Relaxed surfaces of Br19Cs18 (P2/m)

Miller indices refer to the conventional cell with roughly a = 6.0 Å, b = 12.9 Å, c = 40.2 Å, beta = 91.5°. A slab's termination, or an adsorbate's site, needn't be the most stable one. Unless it was free, the lattice is the bulk crystal's, which may come from another functional.

A (001) slab (38 Br and 36 Cs atoms), relaxed in r2SCAN+rVV10 with the first 60 atoms held:
74
Lattice="5.9639 0 0 0 12.863 0 0 0 53.9925" pbc="T T F"
Cs 5.565 2.193 12.561
Br 2.59 4.29 12.592
Cs 5.577 6.431 12.598
Br 2.59 8.573 12.592
Cs 5.565 10.67 12.561
Br 2.488 0 12.699
Br 5.566 0 15.559
Cs 2.587 2.176 15.619
Br 5.57 4.299 15.598
Cs 2.589 6.431 15.588
Br 5.57 8.564 15.598
Cs 2.587 10.687 15.619
Br 2.587 0 18.618
Cs 5.569 2.141 18.613
Br 2.587 4.29 18.63
Cs 5.57 6.431 18.622
Br 2.587 8.573 18.63
Cs 5.569 10.722 18.613
Br 5.569 0 21.633
Cs 2.587 2.143 21.639
Br 5.569 4.285 21.637
Cs 2.587 6.431 21.642
Br 5.569 8.578 21.637
Cs 2.587 10.72 21.639
Br 2.587 0 24.656
Cs 5.569 2.144 24.655
Br 2.587 4.287 24.657
Cs 5.569 6.431 24.655
Br 2.587 8.576 24.657
Cs 5.569 10.719 24.655
Br 5.569 0 27.673
Cs 2.587 2.144 27.674
Br 5.569 4.288 27.673
Cs 2.587 6.431 27.674
Br 5.569 8.575 27.673
Cs 2.587 10.719 27.674
Br 2.587 0 30.691
Cs 5.569 2.144 30.69
Br 2.587 4.288 30.691
Cs 5.569 6.431 30.69
Br 2.587 8.575 30.691
Cs 5.569 10.719 30.69
Br 5.569 0 33.708
Cs 2.587 2.144 33.709
Br 5.569 4.287 33.707
Cs 2.587 6.431 33.709
Br 5.569 8.576 33.707
Cs 2.587 10.719 33.709
Br 2.588 0 36.731
Cs 5.569 2.143 36.725
Br 2.587 4.285 36.726
Cs 5.569 6.431 36.722
Br 2.587 8.578 36.726
Cs 5.569 10.72 36.725
Br 5.57 0 39.746
Br 5.569 4.29 39.734
Cs 2.587 6.431 39.742
Br 5.569 8.573 39.734
Cs 2.588 2.141 39.751
Cs 2.588 10.722 39.751
Br 5.32 0 8.349
Br 3.871 0 10.266
Br 2.587 0 42.777
Cs 5.569 2.145 42.772
Br 2.588 4.288 42.77
Cs 5.57 6.431 42.766
Br 2.588 8.575 42.77
Cs 5.569 10.718 42.772
Cs 2.588 2.144 45.75
Cs 2.588 6.431 45.743
Cs 2.588 10.719 45.75
Br 5.569 0 45.777
Br 5.57 4.288 45.772
Br 5.57 8.574 45.772

A (130) slab (114 Br and 108 Cs atoms), relaxed in r2SCAN+rVV10 with the first 74 atoms held:
222
Lattice="22.0357 0 0 1.0207 40.0217 0 0 0 25.8021" pbc="T T F"
Cs 3.048 3.318 11.731
Br 6.723 3.312 11.726
Cs 10.374 3.282 11.684
Br 21.416 3.312 11.731
Br 14.152 3.42 11.671
Cs 17.777 3.281 11.764
Cs 3.054 9.341 11.837
Br 6.725 9.349 11.836
Cs 10.401 9.332 11.839
Br 14.072 9.337 11.837
Cs 17.743 9.332 11.835
Br 21.418 9.349 11.839
Cs 3.054 15.373 11.948
Br 6.727 15.375 11.948
Cs 10.399 15.373 11.948
Br 14.072 15.374 11.948
Cs 17.744 15.373 11.948
Br 21.417 15.375 11.947
Cs 3.054 21.407 12.059
Br 6.727 21.408 12.059
Cs 10.399 21.407 12.059
Br 14.072 21.408 12.059
Cs 17.744 21.407 12.058
Br 21.417 21.408 12.058
Cs 3.054 27.438 12.169
Br 6.728 27.442 12.171
Cs 10.399 27.441 12.17
Br 14.072 27.447 12.169
Cs 17.744 27.441 12.169
Br 21.416 27.442 12.167
Cs 3.055 33.491 12.279
Br 6.721 33.481 12.271
Cs 10.38 33.461 12.253
Br 14.069 33.52 12.282
Cs 17.763 33.46 12.306
Br 21.424 33.481 12.289
Br 12.953 0.865 12.486
Br 12.77 38.902 13.316
Br 11.653 6.247 13.52
Cs 0.631 6.276 13.523
Br 4.299 6.286 13.513
Cs 7.959 6.307 13.496
Cs 15.342 6.306 13.549
Br 19.002 6.286 13.531
Cs 0.633 12.328 13.633
Br 4.307 12.324 13.635
Cs 7.978 12.326 13.633
Br 11.651 12.32 13.633
Cs 15.323 12.326 13.633
Br 18.995 12.324 13.631
Cs 0.633 18.359 13.744
Br 4.305 18.358 13.744
Cs 7.978 18.359 13.744
Br 11.651 18.358 13.744
Cs 15.323 18.359 13.744
Br 18.996 18.358 13.743
Cs 0.633 24.393 13.854
Br 4.306 24.392 13.855
Cs 7.978 24.393 13.855
Br 11.651 24.393 13.854
Cs 15.323 24.393 13.854
Br 18.996 24.392 13.854
Br 4.304 30.418 13.963
Cs 7.979 30.434 13.967
Br 11.65 30.429 13.965
Cs 15.322 30.434 13.963
Br 18.997 30.418 13.967
Cs 22.669 30.426 13.965
Cs 7.946 36.486 14.038
Br 11.57 36.347 14.131
Cs 22.675 36.449 14.071
Br 4.306 36.455 14.072
Cs 15.349 36.484 14.118
Br 19 36.454 14.076
Br 18.964 3.511 8.132
Cs 15.079 3.246 8.262
Br 4.161 3.284 8.323
Br 11.472 3.323 8.297
Br 11.828 9.412 8.35
Cs 0.551 3.303 8.362
Cs 7.802 3.292 8.36
Cs 0.832 9.399 8.393
Br 4.48 9.4 8.359
Cs 8.17 9.405 8.389
Cs 15.524 9.367 8.406
Br 19.175 9.398 8.363
Cs 0.852 15.437 8.502
Br 4.506 15.437 8.464
Cs 8.198 15.435 8.503
Br 11.852 15.438 8.464
Cs 15.543 15.43 8.503
Br 19.196 15.437 8.464
Cs 0.852 21.473 8.613
Br 4.506 21.473 8.575
Cs 8.197 21.472 8.613
Br 11.851 21.474 8.575
Cs 15.542 21.47 8.613
Br 19.196 21.473 8.574
Cs 0.852 27.518 8.727
Br 4.506 27.515 8.69
Cs 8.196 27.513 8.725
Br 11.853 27.519 8.691
Cs 15.542 27.51 8.727
Br 19.196 27.517 8.688
Cs 15.512 33.55 8.813
Br 4.484 33.608 8.816
Cs 8.168 33.599 8.831
Br 11.827 33.583 8.803
Br 19.161 33.602 8.844
Cs 22.859 33.619 8.857
Br 17.724 0.958 8.954
Br 17.463 39.004 9.7
Br 1.601 6.33 9.994
Cs 5.241 6.332 9.999
Br 8.927 6.337 9.971
Br 16.285 6.28 9.995
Cs 12.562 6.353 9.977
Cs 19.956 6.379 10.06
Br 1.682 12.389 10.121
Cs 5.331 12.39 10.135
Br 9.03 12.387 10.124
Cs 12.678 12.39 10.133
Br 16.373 12.377 10.12
Cs 20.02 12.391 10.134
Br 1.684 18.424 10.231
Cs 5.333 18.423 10.244
Br 9.03 18.423 10.231
Cs 12.678 18.423 10.243
Br 16.374 18.421 10.23
Cs 20.023 18.424 10.243
Br 1.684 24.461 10.34
Br 9.029 24.46 10.341
Br 16.374 24.459 10.341
Cs 5.333 24.459 10.354
Cs 12.678 24.46 10.353
Cs 20.023 24.461 10.353
Br 1.677 30.514 10.446
Br 9.019 30.506 10.445
Cs 5.322 30.511 10.455
Cs 12.672 30.508 10.466
Br 16.366 30.501 10.453
Cs 20.02 30.509 10.46
Cs 12.472 36.596 10.548
Br 16.153 36.499 10.609
Br 1.566 36.569 10.609
Cs 5.179 36.56 10.605
Br 8.86 36.556 10.586
Cs 19.931 36.573 10.611
Br 2.121 3.197 15.193
Cs 5.792 3.193 15.191
Br 16.862 3.21 15.216
Cs 20.544 3.206 15.197
Br 9.57 3.267 15.193
Cs 13.25 3.17 15.254
Cs 5.702 9.258 15.342
Br 9.357 9.265 15.349
Cs 13.05 9.258 15.336
Cs 20.401 9.256 15.347
Br 2.01 9.252 15.356
Br 16.704 9.261 15.357
Cs 5.7 15.306 15.45
Cs 13.045 15.306 15.449
Cs 20.39 15.307 15.448
Br 2.003 15.306 15.462
Br 9.349 15.308 15.461
Br 16.693 15.306 15.461
Br 2.003 21.343 15.571
Cs 5.7 21.343 15.559
Br 9.348 21.345 15.572
Cs 13.044 21.343 15.559
Br 16.693 21.343 15.571
Cs 20.39 21.343 15.558
Br 2.005 27.378 15.681
Cs 5.702 27.376 15.668
Br 9.35 27.389 15.682
Cs 13.045 27.377 15.669
Br 16.693 27.379 15.678
Cs 20.392 27.377 15.667
Cs 5.767 33.387 15.742
Br 2.086 33.436 15.808
Cs 13.161 33.414 15.825
Br 16.796 33.429 15.831
Cs 20.481 33.435 15.803
Br 9.438 33.487 15.807
Br 8.26 0.762 16.102
Br 7.998 38.808 16.848
Cs 2.864 6.148 16.945
Br 6.561 6.164 16.958
Cs 10.21 6.217 16.989
Br 13.895 6.184 16.999
Cs 17.554 6.168 16.971
Br 21.238 6.158 16.986
Cs 2.835 12.248 17.075
Br 6.527 12.249 17.114
Br 13.87 12.247 17.111
Cs 10.18 12.256 17.076
Cs 17.526 12.253 17.077
Br 21.216 12.252 17.112
Cs 2.835 18.294 17.189
Br 6.526 18.293 17.228
Cs 10.18 18.296 17.19
Br 13.871 18.292 17.227
Cs 17.525 18.295 17.189
Br 21.216 18.293 17.227
Cs 2.835 24.329 17.3
Br 6.526 24.33 17.338
Cs 10.18 24.336 17.299
Br 13.871 24.329 17.338
Cs 17.525 24.332 17.299
Br 21.216 24.33 17.338
Cs 2.855 30.367 17.409
Br 6.548 30.368 17.439
Cs 10.199 30.4 17.396
Cs 17.552 30.362 17.413
Br 21.242 30.366 17.443
Cs 3.135 36.464 17.44
Cs 17.921 36.474 17.442
Br 13.895 30.354 17.452
Br 14.25 36.444 17.505
Cs 10.643 36.52 17.54
Br 21.562 36.482 17.479
Br 6.758 36.255 17.67

A (112) slab (76 Br and 72 Cs atoms), relaxed in r2SCAN+rVV10 with the first 72 atoms held:
148
Lattice="14.1783 0 0 5.5461 41.7646 0 0 0 26.7639" pbc="T T F"
Cs 6.81 0.187 11.622
Br 4.898 3.349 11.647
Cs 6.73 34.837 11.645
Br 13.944 0.208 11.658
Cs 12.027 3.364 11.67
Cs 2.963 6.503 11.654
Br 10.053 6.5 11.652
Cs 8.108 9.652 11.654
Br 15.195 9.651 11.652
Br 6.163 12.802 11.654
Cs 13.252 12.8 11.653
Br 11.307 15.95 11.654
Cs 4.218 15.95 11.654
Cs 9.362 19.099 11.654
Br 16.451 19.1 11.654
Br 7.417 22.248 11.654
Cs 14.506 22.25 11.654
Cs 5.472 25.395 11.654
Br 12.561 25.403 11.656
Br 17.707 28.539 11.653
Cs 10.618 28.554 11.658
Br 8.661 31.703 11.652
Cs 15.79 31.678 11.664
Br 13.774 34.712 11.709
Cs 1.708 2.821 13.378
Br 8.799 2.795 13.366
Cs 6.856 5.978 13.38
Br 13.944 5.994 13.385
Br 4.91 9.134 13.382
Cs 11.997 9.136 13.381
Cs 2.963 12.284 13.381
Br 10.053 12.284 13.382
Cs 8.108 15.434 13.382
Br 15.197 15.433 13.382
Br 6.163 18.583 13.382
Cs 13.252 18.583 13.382
Cs 4.218 21.733 13.382
Br 11.307 21.732 13.382
Cs 9.362 24.881 13.383
Br 16.449 24.883 13.382
Br 7.415 28.023 13.379
Cs 14.504 28.038 13.384
Cs 5.473 31.195 13.386
Br 12.56 31.222 13.398
Br 17.709 34.324 13.38
Cs 10.57 34.358 13.374
Cs 16.336 41.423 13.39
Br 9.196 41.457 13.384
Cs 5.57 2.338 15.1
Br 12.698 2.313 15.112
Br 3.652 5.478 15.111
Cs 10.741 5.462 15.106
Cs 1.709 8.622 15.11
Br 8.798 8.614 15.108
Cs 6.854 11.767 15.109
Br 13.942 11.769 15.11
Br 4.908 14.917 15.11
Cs 11.997 14.917 15.11
Cs 2.963 18.066 15.11
Br 10.053 18.067 15.11
Cs 8.108 21.216 15.111
Br 15.196 21.215 15.11
Br 6.165 24.365 15.112
Cs 13.251 24.364 15.11
Cs 4.218 27.514 15.11
Br 11.307 27.517 15.112
Cs 9.333 30.653 15.094
Br 16.461 30.667 15.117
Br 7.416 33.808 15.106
Cs 14.549 33.829 15.142
Cs 5.997 40.944 15.119
Br 13.132 41.069 15.055
Cs 3.925 4.845 8.114
Br 2.033 7.999 8.106
Cs 14.26 11.165 8.127
Br 12.336 14.283 8.113
Cs 10.376 17.459 8.136
Br 8.448 20.582 8.115
Cs 6.487 23.765 8.132
Br 4.551 26.898 8.108
Cs 16.773 30.091 8.136
Br 14.837 33.277 8.182
Br 5.744 1.672 8.291
Cs 12.859 36.401 8.837
Br 10.441 1.586 8.89
Br 15.441 41.067 9.816
Br 0.989 4.01 9.919
Cs 7.904 4.046 9.87
Br 6.076 7.133 9.888
Cs 13.263 7.143 9.919
Cs 4.127 10.241 9.925
Br 11.302 10.272 9.903
Br 2.217 13.399 9.901
Cs 9.385 13.431 9.931
Cs 14.428 16.528 9.932
Br 7.418 16.565 9.903
Cs 5.498 19.728 9.932
Br 12.51 19.693 9.902
Cs 10.539 22.825 9.934
Br 3.531 22.865 9.899
Br 8.621 25.999 9.901
Cs 15.788 26.024 9.931
Cs 6.644 29.125 9.939
Br 13.822 29.17 9.906
Br 4.727 32.345 9.9
Cs 11.854 32.286 9.913
Cs 2.743 0.85 9.983
Br 9.839 35.416 10.058
Cs 16.825 35.365 10.167
Br 14.843 38.747 10.878
Br 12.063 37.034 15.886
Cs 10.081 40.416 16.596
Br 17.066 40.365 16.706
Cs 14.716 4.891 16.825
Cs 5.571 7.992 16.833
Cs 10.821 11.191 16.83
Cs 15.862 14.289 16.831
Cs 6.931 17.489 16.832
Cs 11.975 20.585 16.833
Cs 17.232 23.775 16.839
Cs 8.096 26.873 16.845
Br 6.192 30.006 16.845
Cs 4.438 33.166 16.781
Br 2.454 1.671 16.864
Cs 9.505 1.731 16.85
Br 7.538 4.846 16.858
Br 12.738 8.017 16.863
Br 3.65 11.151 16.865
Br 8.85 14.323 16.862
Br 13.941 17.451 16.861
Br 4.964 20.618 16.863
Br 10.057 23.745 16.861
Br 15.283 26.883 16.876
Cs 13.456 29.971 16.894
Br 11.465 34.714 16.948
Br 10.918 32.43 17.874
Cs 14.047 39.38 17.926
Br 15.616 32.344 18.473
Br 6.522 0.74 18.582
Cs 4.586 3.925 18.628
Cs 14.872 10.251 18.632
Br 12.911 13.435 18.649
Cs 10.983 16.557 18.628
Cs 7.1 22.851 18.637
Cs 17.434 29.171 18.65
Br 2.63 7.118 18.656
Br 9.023 19.734 18.651
Br 5.148 26.017 18.658

A (12-5) slab (114 Br and 108 Cs atoms), relaxed in r2SCAN+rVV10 with the first 82 atoms held:
222
Lattice="17.5422 0 0 -1.879 45.1646 0 0 0 27.8999" pbc="T T F"
Br -0.389 35.797 11.841
Cs 11.329 15.361 11.852
Br 9.758 12.012 11.961
Cs 15.589 32.445 11.959
Cs 8.185 8.663 12.067
Br 14.015 29.097 12.064
Br 6.621 5.312 12.184
Cs 12.445 25.748 12.173
Cs 5.08 1.956 12.321
Br 10.873 22.398 12.282
Cs 9.301 19.049 12.389
Br 15.134 39.476 12.388
Br 7.729 15.7 12.497
Cs 13.563 36.146 12.488
Cs 6.157 12.353 12.603
Br 11.991 32.777 12.61
Br 4.587 9.009 12.71
Cs 10.417 29.434 12.712
Br 1.509 2.368 12.812
Cs 3.037 5.675 12.833
Br 8.845 26.085 12.82
Cs 7.273 22.736 12.928
Br 5.702 19.386 13.035
Cs 11.539 39.808 13.035
Br 1.672 42.517 12.951
Cs 4.13 16.037 13.143
Br 9.97 36.48 13.146
Br 2.556 12.686 13.25
Cs 8.388 33.128 13.245
Cs 0.984 9.331 13.36
Br 6.818 29.777 13.355
Br 16.958 5.949 13.485
Cs 5.246 26.424 13.465
Cs 15.351 2.601 13.553
Br 3.674 23.074 13.573
Cs 2.102 19.725 13.681
Br 7.938 40.153 13.682
Br 0.53 16.376 13.788
Cs 6.386 36.806 13.815
Cs 16.5 13.026 13.896
Br 4.79 33.463 13.895
Br 14.929 9.674 14.005
Cs 3.218 30.11 14.004
Cs 13.333 6.331 14.085
Br 1.647 26.761 14.112
Br 11.78 2.983 14.217
Cs 0.074 23.412 14.219
Br 16.045 20.062 14.327
Cs 4.368 40.536 14.347
Cs 14.472 16.712 14.435
Br 2.761 37.188 14.415
Br 12.901 13.359 14.544
Cs 1.192 33.806 14.54
Cs 11.331 10.009 14.655
Br -0.38 30.45 14.65
Br 9.748 6.657 14.754
Cs 15.589 27.1 14.757
Br 0.504 0.62 14.949
Cs 8.179 3.329 14.865
Br 14.017 23.75 14.864
Cs 12.445 20.401 14.972
Br 10.873 17.051 15.08
Cs -0.861 37.462 15.067
Br 0.668 40.769 15.088
Cs 9.301 13.703 15.188
Br 15.132 34.128 15.19
Br 7.727 10.36 15.29
Cs 13.561 30.784 15.297
Cs 6.156 6.99 15.412
Br 11.989 27.436 15.403
Br 4.585 3.661 15.512
Cs 10.417 24.088 15.511
Br 8.845 20.738 15.618
Cs 14.639 41.181 15.579
Cs 7.274 17.389 15.726
Br 13.098 37.825 15.716
Br 5.703 14.04 15.835
Cs 11.534 34.473 15.833
Cs 4.129 10.691 15.941
Br 9.96 31.125 15.939
Cs 8.39 27.776 16.048
Br 2.565 7.34 16.059
Cs 12.012 5.924 8.186
Cs 16.277 23.149 8.222
Br 0.198 26.36 8.208
Br 14.765 19.913 8.365
Br 10.686 2.864 8.541
Cs 13.198 16.646 8.502
Br 11.661 13.366 8.594
Cs -0.172 33.814 8.603
Br 1.036 37.187 8.581
Br 15.81 30.637 8.719
Cs 9.993 10.205 8.773
Br 5.538 0.118 8.881
Br 8.677 6.795 8.852
Cs 14.402 27.282 8.86
Cs 7.253 3.262 9.02
Br 12.879 23.905 8.956
Cs 11.325 20.588 9.087
Br 9.748 17.26 9.158
Cs 15.12 37.808 9.199
Cs 8.178 13.97 9.315
Br 13.923 34.411 9.29
Br 6.583 10.586 9.378
Cs 12.378 31.049 9.419
Cs 5.102 7.179 9.505
Br 10.855 27.693 9.497
Br 3.557 3.838 9.619
Cs 9.333 24.355 9.621
Cs 1.845 0.611 9.698
Br 7.753 21.008 9.71
Cs 6.183 17.685 9.844
Br 4.623 14.335 9.912
Cs 10.343 34.778 9.95
Br 11.694 38.044 9.867
Br 1.53 7.649 10.105
Cs 3.053 10.995 10.063
Cs 7.309 28.082 10.149
Br 8.823 31.434 10.056
Cs -0.035 4.355 10.24
Br 15.914 1.132 10.305
Br 5.784 24.733 10.252
Br 2.634 18.081 10.449
Cs 4.196 21.429 10.378
Cs 8.236 38.726 10.463
Cs 1.079 14.743 10.615
Br 6.813 35.238 10.599
Br 17.035 11.393 10.652
Cs 5.287 31.862 10.693
Cs 6.153 43.083 10.673
Br 13.958 4.804 10.845
Br 3.819 28.534 10.821
Cs 12.196 0.778 10.917
Cs 15.588 8.095 10.892
Br 0.616 21.844 10.941
Cs 2.23 25.238 10.854
Br 9.552 42.23 10.869
Br 2.618 43.769 11.025
Br 11.948 8.38 11.093
Br 15.031 15.154 11.14
Cs 16.614 18.521 11.068
Cs 0.22 28.848 11.091
Cs 3.286 35.798 11.071
Br 4.723 39.288 11.109
Br 1.736 32.31 11.237
Cs 13.48 11.855 11.268
Br 16.035 25.364 11.513
Cs 10.217 4.789 11.59
Cs 14.454 22.008 11.647
Cs 1.104 39.191 11.649
Br 12.885 18.663 11.738
Br 8.554 1.328 11.829
Br 11.164 41.808 16.071
Br 6.834 24.473 16.162
Cs 1.072 3.946 16.251
Cs 5.264 21.129 16.253
Cs 9.501 38.348 16.31
Br 3.683 17.773 16.387
Cs 6.239 31.282 16.632
Br 0.44 10.827 16.662
Br 14.995 3.849 16.791
Cs 16.432 7.339 16.829
Cs 1.956 14.289 16.809
Cs 3.105 24.616 16.832
Br 4.688 27.983 16.76
Br 7.77 34.757 16.806
Br 15.222 44.532 16.875
Br 10.167 0.906 17.031
Cs -0.054 17.898 17.046
Br 1.56 21.293 16.959
Cs 4.131 35.042 17.007
Cs 7.522 42.359 16.983
Br 15.9 14.602 17.079
Br 5.761 38.333 17.055
Cs 13.566 0.053 17.227
Cs 14.432 11.274 17.207
Br 2.683 31.744 17.248
Br 12.905 7.898 17.301
Cs 1.097 28.394 17.285
Cs 11.483 4.411 17.437
Cs 15.523 21.708 17.521
Br -0.458 25.056 17.451
Br 13.934 18.404 17.648
Br 3.805 42.004 17.595
Cs 2.211 38.782 17.66
Br 10.895 11.702 17.844
Cs 12.409 15.055 17.751
Cs -0.877 32.142 17.837
Br 0.646 35.488 17.795
Cs 9.375 8.359 17.95
Br 8.024 5.093 18.033
Br 15.096 28.802 17.988
Cs 13.535 25.452 18.056
Br 11.965 22.129 18.19
Cs 0.331 42.526 18.202
Cs 10.385 18.782 18.279
Br -1.38 39.298 18.281
Br 8.864 15.444 18.403
Cs 14.616 35.957 18.395
Cs 7.341 12.088 18.481
Br 13.136 32.551 18.522
Br 5.796 8.726 18.61
Cs 11.541 29.166 18.585
Cs 4.598 5.329 18.701
Br 9.97 25.877 18.742
Cs 8.393 22.549 18.813
Br 6.839 19.232 18.944
Cs 12.466 39.875 18.88
Cs 5.317 15.855 19.04
Br 11.042 36.342 19.048
Br 14.181 43.018 19.019
Cs 9.726 32.932 19.127
Br 3.908 12.5 19.18
Br 1.14 5.95 19.319
Cs 2.348 9.323 19.297
Br 8.058 29.771 19.306
Cs 6.52 26.49 19.398
Br 9.033 40.273 19.359
Br 4.953 23.224 19.535
Br 1.978 16.777 19.692
Cs 3.442 19.988 19.678
Cs 7.706 37.212 19.713

A (11-3) slab (114 Br and 108 Cs atoms), relaxed in r2SCAN+rVV10 with the first 128 atoms held:
222
Lattice="14.1783 0 0 -6.9972 42.7663 0 0 0 34.0023" pbc="T T F"
Br -1.617 21.363 12.672
Cs 5.472 21.362 12.672
Br 3.527 18.221 12.893
Cs 10.616 18.222 12.893
Br -4.8 40.173 12.915
Cs 1.582 15.079 13.114
Br 8.672 15.081 13.114
Br -0.363 11.933 13.337
Cs 6.726 11.941 13.334
Cs -2.138 37.739 13.268
Br 4.907 37.7 13.253
Br -4.127 34.608 13.462
Cs 2.964 34.579 13.468
Br 4.783 8.805 13.554
Cs 11.873 8.79 13.559
Br 1.02 31.416 13.7
Cs 8.11 31.431 13.695
Br 9.915 5.649 13.775
Cs 2.866 5.674 13.784
Br 0.933 2.587 13.874
Cs -0.927 28.282 13.917
Br 6.165 28.284 13.918
Cs 7.977 2.527 14.001
Br -2.871 25.141 14.138
Cs 4.218 25.141 14.138
Br 2.273 22 14.359
Cs 9.362 21.999 14.359
Cs 0.328 18.858 14.58
Br 7.417 18.857 14.581
Br -1.617 15.716 14.801
Cs 5.472 15.716 14.802
Cs 1.712 38.33 14.939
Br 3.525 12.573 15.022
Cs 10.617 12.575 15.022
Br -5.422 38.27 15.066
Cs 1.58 9.426 15.245
Br 8.669 9.441 15.24
Br -0.226 35.208 15.165
Cs 6.824 35.183 15.155
Cs -2.183 32.067 15.38
Br 4.906 32.052 15.386
Br -0.362 6.249 15.478
Cs 6.726 6.278 15.471
Br -4.126 28.924 15.603
Cs 2.963 28.916 15.606
Cs 11.828 3.118 15.671
Br 4.783 3.157 15.687
Br 1.018 25.776 15.826
Cs 8.108 25.778 15.826
Br 0.312 0.684 16.024
Cs -0.927 22.635 16.047
Br 6.163 22.636 16.047
Br -2.871 19.494 16.268
Cs 4.218 19.495 16.268
Br 2.272 16.354 16.488
Cs 9.362 16.352 16.489
Br -1.487 38.974 16.63
Cs 5.552 38.997 16.605
Cs 0.328 13.212 16.71
Br 7.419 13.21 16.711
Br 3.644 35.842 16.844
Br -1.617 10.067 16.932
Cs 5.472 10.07 16.931
Cs -3.406 35.829 16.868
Cs 10.587 6.937 17.134
Cs 1.709 32.696 17.071
Br 8.798 32.7 17.071
Br 3.537 6.925 17.159
Br -0.238 29.556 17.291
Cs 6.854 29.555 17.293
Cs 1.629 3.769 17.398
Br 8.668 3.793 17.373
Cs -2.181 26.414 17.513
Br 4.909 26.413 17.514
Cs 2.963 23.272 17.735
Br 10.053 23.273 17.734
Br 1.018 20.13 17.955
Cs 8.108 20.131 17.955
Br 6.869 42.083 17.978
Cs -0.927 16.988 18.177
Br 6.163 16.99 18.176
Cs -4.647 39.648 18.331
Br 2.399 39.609 18.315
Br 11.307 13.843 18.399
Cs 4.218 13.851 18.396
Cs 0.455 36.488 18.531
Br 7.543 36.517 18.525
Br 2.275 10.715 18.616
Cs 9.364 10.699 18.622
Cs 0.357 7.584 18.847
Br 7.407 7.558 18.838
Br -1.488 33.325 18.763
Cs 5.601 33.341 18.757
Br 12.603 4.497 18.937
Cs -3.436 30.191 18.98
Br 3.656 30.193 18.98
Cs 5.469 4.436 19.063
Cs 1.709 27.051 19.201
Br 8.798 27.05 19.201
Br -0.236 23.909 19.422
Cs 6.853 23.908 19.422
Cs -2.181 20.767 19.643
Br 4.908 20.767 19.643
Cs 2.963 17.625 19.864
Br 10.053 17.625 19.864
Cs -0.796 40.239 20.002
Br 1.016 14.483 20.084
Cs 8.108 14.485 20.085
Br 6.248 40.179 20.128
Br -2.734 37.118 20.227
Cs 4.315 37.092 20.218
Cs -0.929 11.335 20.308
Br 6.161 11.35 20.302
Cs -4.692 33.976 20.443
Br 2.398 33.961 20.448
Cs 4.217 8.187 20.534
Br 11.308 8.158 20.54
Cs 9.319 5.028 20.734
Br 2.274 5.066 20.75
Cs 0.455 30.825 20.669
Br 7.544 30.833 20.666
Br -1.491 27.685 20.889
Cs 5.599 27.687 20.888
Br 11.982 2.593 21.087
Cs -3.435 24.545 21.11
Br 3.654 24.545 21.109
Cs 1.709 21.404 21.33
Br 8.798 21.403 21.331
Br 6.782 35.25 8.268
Cs 5.154 32.086 8.366
Br 3.27 28.984 8.6
Cs 1.351 25.855 8.846
Br -0.583 22.757 9.024
Cs -2.545 19.629 9.277
Br 9.713 16.516 9.48
Cs 7.768 13.38 9.731
Br 5.844 10.288 9.942
Cs 3.865 36.254 9.939
Cs -4.935 33.247 10.023
Br 2.231 33.125 10.104
Br -3.057 36.344 10.101
Cs 3.907 7.197 10.196
Cs 0.335 30.018 10.344
Br 7.354 30.057 10.305
Br 2.037 4.199 10.516
Br -1.602 26.897 10.529
Cs 5.412 26.921 10.558
Cs -3.536 23.775 10.772
Br 3.49 23.751 10.76
Br 8.668 20.632 10.978
Cs 1.511 20.652 10.99
Br -4.297 41.602 10.994
Br -0.411 17.502 11.191
Cs 6.75 17.489 11.225
Cs 7.952 36.835 11.313
Br 4.782 14.352 11.417
Cs 11.803 14.397 11.443
Br 9.894 11.226 11.635
Cs 2.852 11.229 11.674
Cs -0.86 34.106 11.704
Br 1.01 37.2 11.763
Br 0.873 8.069 11.898
Cs 7.93 8.156 11.883
Br 6.073 33.807 11.861
Cs 13.085 4.902 11.951
Cs 4.174 30.676 12.026
Br -2.798 30.926 11.956
Br 6.071 4.975 12.08
Br 2.235 27.54 12.25
Cs 9.475 27.805 12.169
Cs 4.043 2.095 12.269
Br 7.504 24.6 12.412
Cs 6.595 42.409 12.419
Cs 0.305 24.436 12.471
Br 11.019 1.746 12.558
Br -3.838 41.02 21.444
Cs 6.876 18.33 21.531
Cs 0.586 0.357 21.583
Br -0.322 18.166 21.59
Cs 3.138 40.671 21.734
Cs -2.294 14.962 21.833
Br 4.946 15.227 21.752
Br 1.111 37.791 21.923
Br 9.979 11.84 22.046
Cs 3.008 12.091 21.976
Br 1.108 8.959 22.141
Cs -0.749 34.61 22.119
Br 6.308 34.697 22.105
Cs -5.904 37.864 22.051
Br 6.171 5.567 22.239
Cs 8.041 8.66 22.298
Cs 4.329 31.538 22.329
Br -2.713 31.54 22.367
Cs -4.622 28.37 22.56
Br 2.399 28.414 22.585
Cs -0.771 5.932 22.689
Cs 0.431 25.277 22.777
Br 7.592 25.265 22.811
Br 11.478 1.164 23.009
Br -1.487 22.135 23.024
Cs 5.67 22.114 23.012
Br 3.691 19.015 23.243
Cs 10.717 18.991 23.231
Cs 1.769 15.845 23.444
Br 8.783 15.869 23.473
Br 5.144 38.568 23.486
Br -0.173 12.71 23.698
Cs 6.846 12.748 23.658
Cs 3.274 35.57 23.806
Br 10.238 6.422 23.902
Br 4.95 9.642 23.898
Cs 12.116 9.519 23.98
Cs 3.316 6.512 24.063
Br 1.337 32.478 24.06
Cs -0.587 29.386 24.271
Br -2.531 26.25 24.522
Cs 9.726 23.138 24.725
Br 7.764 20.01 24.979
Cs 5.83 16.911 25.156
Br 3.912 13.783 25.402
Cs 2.027 10.68 25.636
Br 0.399 7.516 25.734
